Relaxed surfaces of RuPo2 (Pnnm)

Miller indices refer to the conventional cell with roughly a = 5.5 Å, b = 6.7 Å, c = 4.2 Å. A slab's termination, or an adsorbate's site, needn't be the most stable one. Unless it was free, the lattice is the bulk crystal's, which may come from another functional.

A (101) slab (20 Po and 10 Ru atoms), relaxed in r2SCAN:
30
Lattice="6.6848 0 0 0 6.9726 0 0 0 29.2836" pbc="T T F"
Po 5.747 0.228 7.296
Po 4.28 3.714 7.296
Ru 6.596 2.62 8.169
Ru 3.432 6.107 8.169
Po 2.415 1.648 8.65
Po 0.927 5.134 8.65
Po 5.741 2.566 10.609
Po 4.286 6.052 10.609
Ru 3.337 1.513 11.302
Ru 0.005 4.999 11.302
Po 0.914 0.518 12.044
Po 2.429 4.004 12.044
Po 4.249 1.512 13.893
Po 5.778 4.998 13.893
Ru 0 0.506 14.642
Ru 3.342 3.992 14.642
Po 0.907 2.985 15.391
Po 2.436 6.472 15.391
Po 5.771 0.493 17.239
Po 4.256 3.979 17.239
Ru 6.679 2.984 17.982
Ru 3.348 6.471 17.982
Po 2.398 1.931 18.675
Po 0.944 5.418 18.675
Po 5.757 2.849 20.633
Po 4.27 6.336 20.633
Ru 3.253 1.877 21.115
Ru 0.089 5.363 21.115
Po 0.937 0.783 21.988
Po 2.405 4.269 21.988
